Trigonal LiHf2N3 from first principles

This crystal was modelled from NaHf2N3 (P-3m1; itself a constructed crystal) by replacing Na by Li.

How was it computed?
Structure relaxed by r2SCAN in the program VASP. Also run on that structure: G0W0@PBE (VASP).

Computing times, on virtual CPUs of a shared Intel Xeon server
Method | k-points | One run
r2SCAN (VASP) | 10×10×3 | not given
rSCAN (GPAW) | 10×10×3 | 2.8 min on 2 CPUs
TASK (VASP) | 10×10×3 | not given
HSE06 (VASP) | 6×6×2 | not given
DSH (VASP) | 6×6×2 | not given
G0W0@PBE (VASP) | 6×6×2 | not given
evGW0@PBEsol (VASP) | 4×4×2 | not given
RPA@r2SCAN (VASP) | n/a | not given
One run is the wall time to compute the 6-atom cell from scratch, at fixed geometry with those k-points, plus any analysis of its bands, orbitals and charges, which differs between methods. One run of DSH (VASP) leaves out the run for its permittivity. The RPA's time for a cell covers about twenty starts of its program, on the primitive cell and several k-meshes, which count as one run.

The G0W0@PBE gap is rough, as its basis and k-mesh aren't fully converged. A mobility here is the drift mobility that phonons alone allow, with no impurities, defects or alloy disorder; a Hall mobility can be 0.6 to 2 times that. It is from the Boltzmann equation at the r2SCAN geometry, with bands fitted to a separate HSE06 run and spin–orbit coupling added. The phonons and couplings are PBEsol's, as the program for them takes no meta-GGA. The phonons are adjusted to match the speeds of sound and zone-centre vibrations of r2SCAN (VASP), and PBEsol's permittivity is lowered by a rule tuned to measured ones. In tests with r2SCAN the mobility was 0.7 to 1.2 times the highest measured one for the purest crystals (Si, Ge, GaAs and InP). Across 33 crystals this ratio was typically 1.3, as it was with PBEsol, and between 0.8 and 5 in four cases out of five. A change of under about 10% can be numerical. For holes, two kinds of valley lie so close in energy that HSE06's usual error could change the mobility greatly.

Where are the atoms?
The crystal is trigonal (P-3m1). Its primitive cell in JSON:
{"lattice_angstrom": [[3.2063, 0.0, 0.0], [-1.6032, 2.7768, 0.0], [0.0, 0.0, 7.7124]], "species": ["N", "N", "N", "Li", "Hf", "Hf"], "fractional": [[0.0, 0.0, 0.5], [0.3333, 0.6667, 0.8107], [0.6667, 0.3333, 0.1893], [0.0, 0.0, 0.0], [0.3333, 0.6667, 0.3158], [0.6667, 0.3333, 0.6842]]}

What does the calculation predict?
Property | r2SCAN | G0W0@PBE
Band gap (eV) | 2.32 | 2.69
Formation energy (eV/atom) | −1.828 | n/a
Volume per atom (Å³) | 11.44 | n/a
Electron mobility at 300 K (mean over directions), in cm²/(V s) | 86.7 | n/a

In r2SCAN the gap is indirect; the valence edge is mainly N p; the conduction edge is mainly Hf d and N p. The self-consistent evGW0@PBEsol in the program VASP gives a band gap of 2.82 eV.

What is known of its stability?
At 0 K, r2SCAN finds no imaginary vibration at the zone centre. The RPA's numerical error is about 5 meV per atom in a crystal with a clear gap and 15 in one without, or at times three times that, so it doesn't resolve smaller differences. In RPA@r2SCAN (VASP), at the r2SCAN geometry, this crystal's formation energy from the elements is −1.619 eV/atom.